Relaxed structures from a DFT study of these cases:
- a 2-atom Mo cluster on bare rutile TiO2(110)
- a single Mo adatom on bare rutile TiO2(110)
- a 3-atom Mo cluster on bare rutile TiO2(110)
- a 4-atom Mo cluster on bare rutile TiO2(110)
- a 5-atom Mo cluster on bare rutile TiO2(110)
- a 6-atom Mo cluster on bare rutile TiO2(110)

They can include metastable forms and reference structures, such as a clean host or a free molecule. Learned potentials proposed many of the starting structures, and made any amorphous part.

A slab (H12Mo3O78Ti36, net moment 2 μB), relaxed in r2SCAN+rVV10 with the first 54 atoms held:
129
Lattice="10.9719 0 0 3.3121 10.4601 0 0 0 28.6" pbc="T T F"
H 0.693 0.504 2
H 3.074 2.247 2
H 5.455 3.991 2
H 7.836 5.734 2
H 10.216 7.477 2
H 12.597 9.221 2
H 6.2 1.511 2.433
O 2.484 1.582 2.391
O 4.865 3.325 2.391
H 8.581 3.255 2.433
H 10.962 4.998 2.433
O 7.245 5.068 2.391
H 2.371 6.741 2.433
O 9.626 6.812 2.391
H 4.751 8.485 2.433
O 12.007 8.555 2.391
H 7.132 10.228 2.433
O 3.415 10.298 2.391
O 6.676 0.872 3.001
O 9.057 2.615 3.001
O 11.438 4.358 3.001
O 2.846 6.102 3.001
O 5.227 7.845 3.001
O 7.608 9.588 3.001
Ti 0 0 4.27
Ti 5.486 0 4.27
O 9.032 0.152 4.27
O 4.321 1.591 4.27
Ti 2.381 1.743 4.27
Ti 7.867 1.743 4.27
O 11.413 1.895 4.27
O 6.701 3.335 4.27
Ti 4.761 3.487 4.27
Ti 10.247 3.487 4.27
O 2.821 3.639 4.27
O 9.082 5.078 4.27
Ti 1.656 5.23 4.27
Ti 7.142 5.23 4.27
O 5.202 5.382 4.27
O 11.463 6.822 4.27
Ti 4.037 6.973 4.27
Ti 9.523 6.973 4.27
O 7.583 7.125 4.27
O 2.871 8.565 4.27
Ti 6.417 8.717 4.27
Ti 11.903 8.717 4.27
O 9.964 8.869 4.27
O 5.252 10.308 4.27
O 6.676 0.872 5.538
O 9.057 2.615 5.538
O 11.438 4.358 5.538
O 2.846 6.102 5.538
O 5.227 7.845 5.538
O 7.608 9.588 5.538
O 2.398 1.73 6.293
O 4.783 3.478 6.303
O 7.159 5.218 6.303
O 9.546 6.966 6.293
O 11.938 8.716 6.296
O 3.322 10.438 6.296
Ti 3.544 2.597 7.442
Ti 8.394 6.106 7.442
Ti 1.16 0.788 7.476
O 7.117 2.778 7.548
O 2.425 4.182 7.541
Ti 6.002 4.306 7.468
O 4.81 5.927 7.537
O 7.194 7.674 7.54
Ti 10.809 7.873 7.474
O 8.626 0.719 7.564
Ti 6.662 0.836 7.574
O 4.742 1.024 7.553
O 11.011 2.455 7.562
Ti 9.113 2.593 7.573
O 9.507 4.515 7.551
Ti 2.869 6.088 7.577
O 11.893 6.246 7.574
Ti 5.27 7.807 7.572
O 3.309 7.977 7.58
O 9.563 9.431 7.563
Ti 13.113 9.579 7.644
O 5.682 9.729 7.574
Ti 11.453 4.356 7.753
Ti 7.616 9.579 7.754
O 0.045 0.015 8.81
O 2.425 1.758 8.839
O 9.508 6.947 8.838
O 11.89 8.69 8.809
O 4.778 3.484 8.858
O 7.154 5.223 8.857
O 6.617 0.901 9.522
O 9.059 2.688 9.519
O 2.88 6 9.524
O 5.327 7.788 9.523
O 11.455 4.346 9.588
O 7.625 9.575 9.589
O 9.04 0.154 10.62
Ti 2.423 1.752 10.629
Ti 4.767 3.47 10.644
Ti 7.17 5.229 10.644
Ti 9.514 6.947 10.628
O 2.898 8.541 10.618
Ti 7.829 1.813 10.651
Ti 4.114 6.887 10.656
Ti 0.059 0.02 10.796
Ti 11.879 8.677 10.794
O 11.534 1.919 10.937
O 11.376 6.777 10.931
O 9.918 8.77 10.938
O 5.334 10.386 10.932
O 4.365 1.637 11.024
O 6.695 3.357 11
O 2.9 3.636 11.029
O 9.038 5.059 11.022
O 5.243 5.339 11.01
O 7.575 7.059 11.031
Ti 10.277 3.447 11.078
Ti 1.665 5.254 11.078
Ti 6.411 8.728 11.078
Ti 8.844 10.433 11.079
O 6.936 0.705 12.072
O 9.151 2.326 12.069
O 11.454 4.349 12.137
O 2.785 6.371 12.073
O 5.001 7.993 12.071
O 7.625 9.579 12.138
Mo 9.007 0.202 12.723
Mo 2.931 8.498 12.724
Mo 13.118 9.584 14.5

A slab (H12Mo3O78Ti36), relaxed in r2SCAN+rVV10 with the first 54 atoms held:
129
Lattice="10.9719 0 0 3.3121 10.4601 0 0 0 28.6" pbc="T T F"
H 0.693 0.504 2
H 3.074 2.247 2
H 5.455 3.991 2
H 7.836 5.734 2
H 10.216 7.477 2
H 12.597 9.221 2
H 6.2 1.511 2.433
O 2.484 1.582 2.391
O 4.865 3.325 2.391
H 8.581 3.255 2.433
H 10.962 4.998 2.433
O 7.245 5.068 2.391
H 2.371 6.741 2.433
O 9.626 6.812 2.391
H 4.751 8.485 2.433
O 12.007 8.555 2.391
H 7.132 10.228 2.433
O 3.415 10.298 2.391
O 6.676 0.872 3.001
O 9.057 2.615 3.001
O 11.438 4.358 3.001
O 2.846 6.102 3.001
O 5.227 7.845 3.001
O 7.608 9.588 3.001
Ti 0 0 4.27
Ti 5.486 0 4.27
O 9.032 0.152 4.27
O 4.321 1.591 4.27
Ti 2.381 1.743 4.27
Ti 7.867 1.743 4.27
O 11.413 1.895 4.27
O 6.701 3.335 4.27
Ti 4.761 3.487 4.27
Ti 10.247 3.487 4.27
O 2.821 3.639 4.27
O 9.082 5.078 4.27
Ti 1.656 5.23 4.27
Ti 7.142 5.23 4.27
O 5.202 5.382 4.27
O 11.463 6.822 4.27
Ti 4.037 6.973 4.27
Ti 9.523 6.973 4.27
O 7.583 7.125 4.27
O 2.871 8.565 4.27
Ti 6.417 8.717 4.27
Ti 11.903 8.717 4.27
O 9.964 8.869 4.27
O 5.252 10.308 4.27
O 6.676 0.872 5.538
O 9.057 2.615 5.538
O 11.438 4.358 5.538
O 2.846 6.102 5.538
O 5.227 7.845 5.538
O 7.608 9.588 5.538
O 2.395 1.729 6.306
O 4.784 3.478 6.313
O 7.158 5.215 6.316
O 9.541 6.96 6.301
O 11.939 8.718 6.29
O 3.33 10.446 6.305
Ti 3.565 2.588 7.441
Ti 10.775 7.884 7.431
Ti 1.166 0.822 7.502
Ti 9.087 2.606 7.55
Ti 5.967 4.349 7.482
O 4.81 5.927 7.538
Ti 8.375 6.096 7.456
O 7.193 7.675 7.547
Ti 5.268 7.829 7.549
O 8.623 0.718 7.573
Ti 6.68 0.865 7.565
O 4.738 1.021 7.558
O 11.009 2.455 7.566
O 7.119 2.769 7.558
O 2.422 4.187 7.553
O 9.508 4.516 7.556
Ti 2.843 6.082 7.566
O 11.893 6.249 7.578
O 3.304 7.98 7.583
O 9.566 9.426 7.562
Ti 13.15 9.587 7.592
O 5.683 9.729 7.58
Ti 11.452 4.349 7.749
Ti 7.622 9.581 7.748
O 0.037 0.01 8.825
O 11.89 8.692 8.793
O 2.422 1.762 8.855
O 4.78 3.484 8.877
O 7.155 5.222 8.877
O 9.511 6.952 8.859
O 6.615 0.896 9.549
O 9.063 2.688 9.532
O 2.879 5.999 9.55
O 5.326 7.791 9.533
O 11.454 4.338 9.606
O 7.625 9.567 9.606
O 9.009 0.122 10.632
Ti 2.429 1.756 10.638
Ti 7.841 1.834 10.642
Ti 4.137 6.891 10.64
Ti 9.51 6.942 10.634
O 2.858 8.521 10.63
Ti 4.772 3.473 10.659
Ti 7.176 5.233 10.661
Ti 11.862 8.663 10.659
Ti 0.058 0.02 10.803
O 11.538 1.916 10.945
O 11.401 6.805 10.932
O 9.953 8.784 10.937
O 5.332 10.392 10.94
O 4.369 1.643 11.048
O 6.703 3.361 11.025
O 2.906 3.64 11.048
O 9.046 5.067 11.041
O 5.25 5.346 11.029
O 7.584 7.065 11.044
Ti 10.312 3.457 11.069
Ti 1.697 5.269 11.099
Ti 6.431 8.758 11.071
Ti 8.869 10.459 11.097
O 6.941 0.71 12.105
O 9.175 2.287 12.064
O 11.459 4.363 12.146
O 2.794 6.373 12.106
O 4.972 8.027 12.065
O 7.637 9.583 12.145
Mo 9.043 0.213 12.731
Mo 2.956 8.526 12.73
Mo 13.383 9.775 14.486

A slab (H12Mo3O78Ti36), relaxed in r2SCAN+rVV10 with the first 54 atoms held:
129
Lattice="10.9719 0 0 3.3121 10.4601 0 0 0 28.6" pbc="T T F"
H 0.693 0.504 2
H 3.074 2.247 2
H 5.455 3.991 2
H 7.836 5.734 2
H 10.216 7.477 2
H 12.597 9.221 2
H 6.2 1.511 2.433
O 2.484 1.582 2.391
O 4.865 3.325 2.391
H 8.581 3.255 2.433
H 10.962 4.998 2.433
O 7.245 5.068 2.391
H 2.371 6.741 2.433
O 9.626 6.812 2.391
H 4.751 8.485 2.433
O 12.007 8.555 2.391
H 7.132 10.228 2.433
O 3.415 10.298 2.391
O 6.676 0.872 3.001
O 9.057 2.615 3.001
O 11.438 4.358 3.001
O 2.846 6.102 3.001
O 5.227 7.845 3.001
O 7.608 9.588 3.001
Ti 0 0 4.27
Ti 5.486 0 4.27
O 9.032 0.152 4.27
O 4.321 1.591 4.27
Ti 2.381 1.743 4.27
Ti 7.867 1.743 4.27
O 11.413 1.895 4.27
O 6.701 3.335 4.27
Ti 4.761 3.487 4.27
Ti 10.247 3.487 4.27
O 2.821 3.639 4.27
O 9.082 5.078 4.27
Ti 1.656 5.23 4.27
Ti 7.142 5.23 4.27
O 5.202 5.382 4.27
O 11.463 6.822 4.27
Ti 4.037 6.973 4.27
Ti 9.523 6.973 4.27
O 7.583 7.125 4.27
O 2.871 8.565 4.27
Ti 6.417 8.717 4.27
Ti 11.903 8.717 4.27
O 9.964 8.869 4.27
O 5.252 10.308 4.27
O 6.676 0.872 5.538
O 9.057 2.615 5.538
O 11.438 4.358 5.538
O 2.846 6.102 5.538
O 5.227 7.845 5.538
O 7.608 9.588 5.538
O 2.402 1.735 6.312
O 4.778 3.475 6.309
O 7.165 5.223 6.302
O 9.548 6.966 6.303
O 11.909 8.694 6.289
O 3.333 10.452 6.3
Ti 6.002 4.366 7.439
Ti 13.067 9.537 7.433
Ti 1.196 0.845 7.455
O 11.015 2.442 7.547
Ti 3.607 2.589 7.474
O 2.429 4.187 7.543
Ti 8.407 6.123 7.502
O 8.63 0.709 7.564
Ti 6.709 0.865 7.564
O 4.741 1.03 7.554
O 7.127 2.77 7.561
Ti 11.454 4.325 7.554
O 9.511 4.5 7.577
O 4.809 5.935 7.551
Ti 2.88 6.084 7.564
O 11.899 6.24 7.584
O 7.179 7.686 7.566
Ti 10.716 7.805 7.59
O 3.299 7.991 7.577
O 9.558 9.436 7.572
Ti 7.614 9.56 7.555
O 5.67 9.74 7.558
Ti 9.071 2.609 7.741
Ti 5.237 7.837 7.74
O 7.125 5.205 8.85
O 9.513 6.951 8.82
O 11.945 8.733 8.789
O 0.037 0.013 8.855
O 2.393 1.738 8.872
O 4.773 3.48 8.873
O 6.678 0.948 9.544
O 11.471 4.255 9.53
O 2.945 6.045 9.546
O 7.545 9.616 9.528
O 9.08 2.603 9.604
O 5.25 7.836 9.604
Ti 0.044 0.012 10.631
Ti 5.419 0.068 10.644
Ti 1.721 5.117 10.645
Ti 7.128 5.199 10.634
O 11.518 6.832 10.628
O 10.012 8.889 10.63
Ti 2.377 1.721 10.655
Ti 4.784 3.484 10.653
Ti 11.976 8.748 10.66
Ti 9.499 6.935 10.802
O 9.127 0.147 10.936
O 8.989 5.036 10.937
O 7.536 7.02 10.944
O 2.917 8.627 10.928
O 4.305 1.608 11.017
O 11.48 1.884 11.038
O 6.65 3.314 11.04
O 2.853 3.59 11.024
O 5.189 5.311 11.044
O 5.284 10.347 11.033
Ti 7.862 1.688 11.09
Ti 10.214 3.496 11.061
Ti 4.003 6.958 11.091
Ti 6.436 8.654 11.061
O 6.756 0.584 12.097
O 9.065 2.595 12.141
O 11.353 4.665 12.06
O 2.617 6.239 12.098
O 5.23 7.833 12.141
O 7.895 9.389 12.06
Mo 11.485 6.736 12.728
Mo 9.909 8.889 12.727
Mo 10.452 7.631 14.484

A slab (H12Mo3O78Ti36, net moment 1.1 μB), relaxed in r2SCAN+rVV10 with the first 54 atoms held:
129
Lattice="10.9719 0 0 3.3121 10.4601 0 0 0 28.6" pbc="T T F"
H 0.693 0.504 2
H 3.074 2.247 2
H 5.455 3.991 2
H 7.836 5.734 2
H 10.216 7.477 2
H 12.597 9.221 2
H 6.2 1.511 2.433
O 2.484 1.582 2.391
O 4.865 3.325 2.391
H 8.581 3.255 2.433
H 10.962 4.998 2.433
O 7.245 5.068 2.391
H 2.371 6.741 2.433
O 9.626 6.812 2.391
H 4.751 8.485 2.433
O 12.007 8.555 2.391
H 7.132 10.228 2.433
O 3.415 10.298 2.391
O 6.676 0.872 3.001
O 9.057 2.615 3.001
O 11.438 4.358 3.001
O 2.846 6.102 3.001
O 5.227 7.845 3.001
O 7.608 9.588 3.001
Ti 0 0 4.27
Ti 5.486 0 4.27
O 9.032 0.152 4.27
O 4.321 1.591 4.27
Ti 2.381 1.743 4.27
Ti 7.867 1.743 4.27
O 11.413 1.895 4.27
O 6.701 3.335 4.27
Ti 4.761 3.487 4.27
Ti 10.247 3.487 4.27
O 2.821 3.639 4.27
O 9.082 5.078 4.27
Ti 1.656 5.23 4.27
Ti 7.142 5.23 4.27
O 5.202 5.382 4.27
O 11.463 6.822 4.27
Ti 4.037 6.973 4.27
Ti 9.523 6.973 4.27
O 7.583 7.125 4.27
O 2.871 8.565 4.27
Ti 6.417 8.717 4.27
Ti 11.903 8.717 4.27
O 9.964 8.869 4.27
O 5.252 10.308 4.27
O 6.676 0.872 5.538
O 9.057 2.615 5.538
O 11.438 4.358 5.538
O 2.846 6.102 5.538
O 5.227 7.845 5.538
O 7.608 9.588 5.538
O 2.412 1.723 6.295
O 4.806 3.486 6.293
O 7.154 5.195 6.296
O 9.551 6.952 6.3
O 11.928 8.697 6.312
O 3.331 10.438 6.31
Ti 1.238 0.882 7.435
Ti 10.701 7.811 7.44
O 8.645 0.683 7.535
O 11.03 2.435 7.527
Ti 3.665 2.649 7.453
Ti 8.292 6.03 7.479
Ti 2.848 6.084 7.548
O 7.182 7.679 7.522
O 9.572 9.404 7.534
Ti 13.119 9.566 7.469
Ti 6.697 0.853 7.613
O 4.744 1.005 7.578
Ti 9.085 2.595 7.557
O 7.144 2.752 7.598
O 2.437 4.196 7.55
Ti 5.983 4.363 7.632
O 9.515 4.501 7.587
O 4.794 5.939 7.57
O 11.88 6.252 7.575
Ti 5.258 7.84 7.553
O 3.291 8.004 7.552
Ti 7.635 9.571 7.629
O 5.679 9.746 7.562
Ti 11.459 4.338 7.702
O 2.35 1.734 8.836
O 4.77 3.434 8.8
O 7.168 5.285 8.808
O 9.531 7.012 8.851
O 11.927 8.706 8.875
O 3.324 10.445 8.87
O 6.73 0.756 9.549
O 9.167 2.524 9.525
O 5.245 7.883 9.532
O 11.488 4.312 9.58
O 2.817 6.139 9.551
O 7.65 9.51 9.579
Ti 2.339 1.732 10.609
O 6.749 3.288 10.618
Ti 9.592 6.961 10.624
Ti 3.338 10.44 10.647
Ti 8.012 1.673 10.747
Ti 4.767 3.285 10.744
O 5.153 5.342 10.702
Ti 4.029 7.019 10.661
Ti 11.941 8.671 10.653
Ti 7.186 5.188 10.831
O 4.221 1.483 10.865
O 9.182 5.13 10.883
O 9.09 0.08 11.044
O 11.416 1.805 11.04
O 2.821 3.521 10.964
Ti 10.259 3.509 11.024
Ti 1.696 5.174 11.048
O 11.503 6.84 11.022
O 2.899 8.569 11.031
Ti 6.529 8.822 10.952
O 5.227 10.281 11.012
Ti 5.587 0.013 11.063
O 10.082 8.865 11.065
O 7.775 7.168 11.19
O 6.583 1.173 12.099
O 8.889 2.737 12.056
O 11.466 4.333 12.125
O 3.04 5.924 12.113
O 5.426 7.587 12.107
O 7.648 9.614 12.133
Mo 6.618 3.376 12.631
Mo 4.943 5.099 12.705
Mo 6.81 6.423 12.994

A slab (H12Mo3O78Ti36, net moment 1.5 μB), relaxed in r2SCAN+rVV10 with the first 54 atoms held:
129
Lattice="10.9719 0 0 3.3121 10.4601 0 0 0 28.6" pbc="T T F"
H 0.693 0.504 2
H 3.074 2.247 2
H 5.455 3.991 2
H 7.836 5.734 2
H 10.216 7.477 2
H 12.597 9.221 2
H 6.2 1.511 2.433
O 2.484 1.582 2.391
O 4.865 3.325 2.391
H 8.581 3.255 2.433
H 10.962 4.998 2.433
O 7.245 5.068 2.391
H 2.371 6.741 2.433
O 9.626 6.812 2.391
H 4.751 8.485 2.433
O 12.007 8.555 2.391
H 7.132 10.228 2.433
O 3.415 10.298 2.391
O 6.676 0.872 3.001
O 9.057 2.615 3.001
O 11.438 4.358 3.001
O 2.846 6.102 3.001
O 5.227 7.845 3.001
O 7.608 9.588 3.001
Ti 0 0 4.27
Ti 5.486 0 4.27
O 9.032 0.152 4.27
O 4.321 1.591 4.27
Ti 2.381 1.743 4.27
Ti 7.867 1.743 4.27
O 11.413 1.895 4.27
O 6.701 3.335 4.27
Ti 4.761 3.487 4.27
Ti 10.247 3.487 4.27
O 2.821 3.639 4.27
O 9.082 5.078 4.27
Ti 1.656 5.23 4.27
Ti 7.142 5.23 4.27
O 5.202 5.382 4.27
O 11.463 6.822 4.27
Ti 4.037 6.973 4.27
Ti 9.523 6.973 4.27
O 7.583 7.125 4.27
O 2.871 8.565 4.27
Ti 6.417 8.717 4.27
Ti 11.903 8.717 4.27
O 9.964 8.869 4.27
O 5.252 10.308 4.27
O 6.676 0.872 5.538
O 9.057 2.615 5.538
O 11.438 4.358 5.538
O 2.846 6.102 5.538
O 5.227 7.845 5.538
O 7.608 9.588 5.538
O 2.402 1.735 6.313
O 4.777 3.474 6.31
O 7.165 5.222 6.303
O 9.547 6.966 6.303
O 11.909 8.694 6.289
O 3.334 10.452 6.301
Ti 6.001 4.368 7.44
Ti 13.066 9.538 7.434
Ti 1.195 0.846 7.456
O 11.018 2.436 7.547
Ti 3.605 2.593 7.475
O 2.433 4.181 7.542
Ti 11.451 4.326 7.55
O 4.813 5.931 7.549
Ti 8.405 6.125 7.502
O 8.633 0.704 7.56
Ti 6.708 0.867 7.56
O 4.738 1.035 7.553
O 7.125 2.774 7.56
O 9.511 4.503 7.578
Ti 2.88 6.088 7.561
O 11.896 6.243 7.583
O 7.183 7.683 7.565
Ti 10.715 7.806 7.588
O 3.295 7.994 7.573
O 9.561 9.432 7.57
Ti 7.612 9.563 7.551
O 5.667 9.744 7.558
Ti 9.07 2.609 7.739
Ti 5.238 7.836 7.739
O 9.515 6.951 8.82
O 11.944 8.732 8.789
O 0.038 0.012 8.856
O 2.395 1.738 8.873
O 4.771 3.478 8.873
O 7.126 5.203 8.851
O 6.674 0.95 9.54
O 11.474 4.257 9.527
O 2.944 6.043 9.541
O 7.547 9.621 9.525
O 9.076 2.605 9.601
O 5.247 7.836 9.601
Ti 0.046 0.013 10.631
Ti 5.421 0.068 10.643
Ti 1.722 5.119 10.644
Ti 7.126 5.198 10.635
O 11.518 6.833 10.628
O 10.012 8.889 10.63
Ti 2.378 1.722 10.656
Ti 4.783 3.483 10.654
Ti 11.978 8.75 10.659
Ti 9.498 6.934 10.799
O 9.126 0.146 10.938
O 8.99 5.036 10.936
O 7.536 7.021 10.943
O 2.916 8.627 10.931
O 4.305 1.608 11.018
O 11.479 1.885 11.039
O 6.651 3.313 11.038
O 2.853 3.591 11.024
O 5.188 5.312 11.043
O 5.284 10.346 11.034
Ti 7.864 1.69 11.087
Ti 10.216 3.497 11.061
Ti 4.005 6.959 11.087
Ti 6.437 8.656 11.06
O 6.757 0.583 12.095
O 9.066 2.595 12.139
O 11.352 4.666 12.06
O 2.615 6.239 12.095
O 5.23 7.833 12.139
O 7.896 9.387 12.059
Mo 11.485 6.737 12.726
Mo 9.91 8.889 12.726
Mo 10.457 7.635 14.48

A slab (H12Mo3O78Ti36, net moment 1.6 μB), relaxed in r2SCAN+rVV10 with the first 54 atoms held:
129
Lattice="10.9719 0 0 3.3121 10.4601 0 0 0 28.6" pbc="T T F"
H 0.693 0.504 2
H 3.074 2.247 2
H 5.455 3.991 2
H 7.836 5.734 2
H 10.216 7.477 2
H 12.597 9.221 2
H 6.2 1.511 2.433
O 2.484 1.582 2.391
O 4.865 3.325 2.391
H 8.581 3.255 2.433
H 10.962 4.998 2.433
O 7.245 5.068 2.391
H 2.371 6.741 2.433
O 9.626 6.812 2.391
H 4.751 8.485 2.433
O 12.007 8.555 2.391
H 7.132 10.228 2.433
O 3.415 10.298 2.391
O 6.676 0.872 3.001
O 9.057 2.615 3.001
O 11.438 4.358 3.001
O 2.846 6.102 3.001
O 5.227 7.845 3.001
O 7.608 9.588 3.001
Ti 0 0 4.27
Ti 5.486 0 4.27
O 9.032 0.152 4.27
O 4.321 1.591 4.27
Ti 2.381 1.743 4.27
Ti 7.867 1.743 4.27
O 11.413 1.895 4.27
O 6.701 3.335 4.27
Ti 4.761 3.487 4.27
Ti 10.247 3.487 4.27
O 2.821 3.639 4.27
O 9.082 5.078 4.27
Ti 1.656 5.23 4.27
Ti 7.142 5.23 4.27
O 5.202 5.382 4.27
O 11.463 6.822 4.27
Ti 4.037 6.973 4.27
Ti 9.523 6.973 4.27
O 7.583 7.125 4.27
O 2.871 8.565 4.27
Ti 6.417 8.717 4.27
Ti 11.903 8.717 4.27
O 9.964 8.869 4.27
O 5.252 10.308 4.27
O 6.676 0.872 5.538
O 9.057 2.615 5.538
O 11.438 4.358 5.538
O 2.846 6.102 5.538
O 5.227 7.845 5.538
O 7.608 9.588 5.538
O 2.394 1.728 6.304
O 4.783 3.477 6.31
O 7.159 5.217 6.314
O 9.539 6.959 6.301
O 11.939 8.717 6.29
O 3.327 10.446 6.304
Ti 3.565 2.579 7.441
Ti 10.775 7.877 7.432
Ti 1.155 0.831 7.502
O 2.426 4.183 7.548
Ti 5.959 4.355 7.475
O 4.814 5.922 7.542
Ti 8.368 6.102 7.458
O 8.627 0.713 7.572
Ti 6.682 0.86 7.557
O 4.736 1.025 7.558
O 11.013 2.452 7.569
Ti 9.075 2.619 7.561
O 7.118 2.775 7.554
O 9.505 4.52 7.562
Ti 2.845 6.076 7.556
O 11.89 6.252 7.572
O 7.196 7.671 7.55
Ti 5.259 7.844 7.56
O 3.303 7.985 7.584
O 9.569 9.421 7.558
Ti 13.142 9.59 7.585
O 5.681 9.733 7.58
Ti 11.454 4.348 7.74
Ti 7.623 9.579 7.74
O 0.035 0.01 8.822
O 11.889 8.691 8.789
O 2.424 1.761 8.85
O 4.778 3.483 8.871
O 7.154 5.222 8.872
O 9.512 6.95 8.856
O 6.612 0.902 9.534
O 9.056 2.686 9.532
O 2.883 5.997 9.534
O 5.319 7.788 9.532
O 11.458 4.346 9.603
O 7.629 9.576 9.602
O 9.008 0.116 10.633
Ti 2.427 1.755 10.635
Ti 7.815 1.816 10.649
Ti 4.112 6.873 10.646
Ti 9.504 6.938 10.632
O 2.852 8.522 10.631
Ti 4.769 3.471 10.653
Ti 7.171 5.23 10.655
Ti 11.856 8.66 10.657
Ti 0.055 0.018 10.795
O 11.535 1.913 10.942
O 11.398 6.803 10.933
O 9.95 8.782 10.94
O 5.328 10.389 10.935
O 4.364 1.637 11.038
O 6.699 3.359 11.017
O 2.9 3.637 11.043
O 9.045 5.064 11.034
O 5.246 5.342 11.022
O 7.58 7.064 11.038
Ti 10.291 3.441 11.062
Ti 1.671 5.248 11.084
Ti 6.409 8.742 11.063
Ti 8.842 10.44 11.083
O 6.935 0.716 12.086
O 9.175 2.285 12.066
O 11.452 4.354 12.139
O 2.797 6.367 12.086
O 4.969 8.029 12.066
O 7.628 9.576 12.139
Mo 9.038 0.21 12.731
Mo 2.952 8.522 12.729
Mo 13.369 9.764 14.487

A slab (H12Mo3O78Ti36, net moment 1 μB), relaxed in PBEsol with the first 54 atoms held:
129
Lattice="10.9719 0 0 3.3121 10.4601 0 0 0 28.6" pbc="T T F"
H 0.693 0.504 2
H 3.074 2.247 2
H 5.455 3.991 2
H 7.836 5.734 2
H 10.216 7.477 2
H 12.597 9.221 2
H 6.2 1.511 2.433
O 2.484 1.582 2.391
O 4.865 3.325 2.391
H 8.581 3.255 2.433
H 10.962 4.998 2.433
O 7.245 5.068 2.391
H 2.371 6.741 2.433
O 9.626 6.812 2.391
H 4.751 8.485 2.433
O 12.007 8.555 2.391
H 7.132 10.228 2.433
O 3.415 10.298 2.391
O 6.676 0.872 3.001
O 9.057 2.615 3.001
O 11.438 4.358 3.001
O 2.846 6.102 3.001
O 5.227 7.845 3.001
O 7.608 9.588 3.001
Ti 0 0 4.27
Ti 5.486 0 4.27
O 9.032 0.152 4.27
O 4.321 1.591 4.27
Ti 2.381 1.743 4.27
Ti 7.867 1.743 4.27
O 11.413 1.895 4.27
O 6.701 3.335 4.27
Ti 4.761 3.487 4.27
Ti 10.247 3.487 4.27
O 2.821 3.639 4.27
O 9.082 5.078 4.27
Ti 1.656 5.23 4.27
Ti 7.142 5.23 4.27
O 5.202 5.382 4.27
O 11.463 6.822 4.27
Ti 4.037 6.973 4.27
Ti 9.523 6.973 4.27
O 7.583 7.125 4.27
O 2.871 8.565 4.27
Ti 6.417 8.717 4.27
Ti 11.903 8.717 4.27
O 9.964 8.869 4.27
O 5.252 10.308 4.27
O 6.676 0.872 5.538
O 9.057 2.615 5.538
O 11.438 4.358 5.538
O 2.846 6.102 5.538
O 5.227 7.845 5.538
O 7.608 9.588 5.538
O 2.41 1.723 6.298
O 4.81 3.49 6.292
O 7.151 5.192 6.294
O 9.553 6.957 6.302
O 11.927 8.7 6.318
O 3.329 10.44 6.316
Ti 1.248 0.871 7.439
Ti 3.673 2.642 7.446
Ti 10.71 7.803 7.445
O 8.643 0.685 7.539
O 11.029 2.437 7.533
Ti 8.304 6.019 7.468
Ti 2.852 6.077 7.547
O 7.183 7.681 7.528
O 9.571 9.407 7.542
Ti 13.127 9.556 7.473
Ti 6.702 0.849 7.613
O 4.743 1.003 7.578
Ti 9.093 2.584 7.554
O 7.146 2.754 7.606
O 2.438 4.198 7.558
Ti 5.993 4.353 7.629
O 9.516 4.5 7.589
O 4.793 5.939 7.582
O 11.881 6.251 7.574
Ti 5.265 7.833 7.558
O 3.293 8.004 7.552
Ti 7.642 9.565 7.627
O 5.68 9.745 7.565
Ti 11.463 4.33 7.703
O 2.343 1.733 8.837
O 4.77 3.42 8.795
O 7.176 5.291 8.797
O 9.533 7.016 8.851
O 11.929 8.709 8.881
O 3.321 10.444 8.876
O 9.167 2.525 9.528
O 5.244 7.894 9.537
O 6.726 0.759 9.551
O 11.49 4.309 9.581
O 2.811 6.141 9.554
O 7.651 9.507 9.585
Ti 2.327 1.734 10.611
O 6.754 3.3 10.6
Ti 9.599 6.966 10.624
Ti 8.013 1.678 10.748
Ti 4.759 3.266 10.726
O 5.148 5.336 10.659
Ti 4.025 7.02 10.656
Ti 11.944 8.671 10.659
Ti 3.332 10.441 10.654
Ti 7.183 5.196 10.8
O 4.205 1.474 10.871
O 9.186 5.135 10.889
O 2.823 3.519 10.959
Ti 10.251 3.514 11.024
Ti 1.691 5.171 11.044
O 11.503 6.841 11.036
O 2.899 8.57 11.049
Ti 6.53 8.833 10.953
O 5.221 10.277 11.029
Ti 5.586 0.014 11.059
O 9.085 0.084 11.058
O 11.408 1.804 11.051
O 10.086 8.875 11.071
O 7.785 7.173 11.206
O 6.549 1.215 12.1
O 8.866 2.759 12.058
O 11.468 4.329 12.121
O 3.053 5.903 12.113
O 5.451 7.54 12.115
O 7.65 9.62 12.132
Mo 6.613 3.358 12.59
Mo 4.956 5.117 12.634
Mo 6.854 6.379 12.94
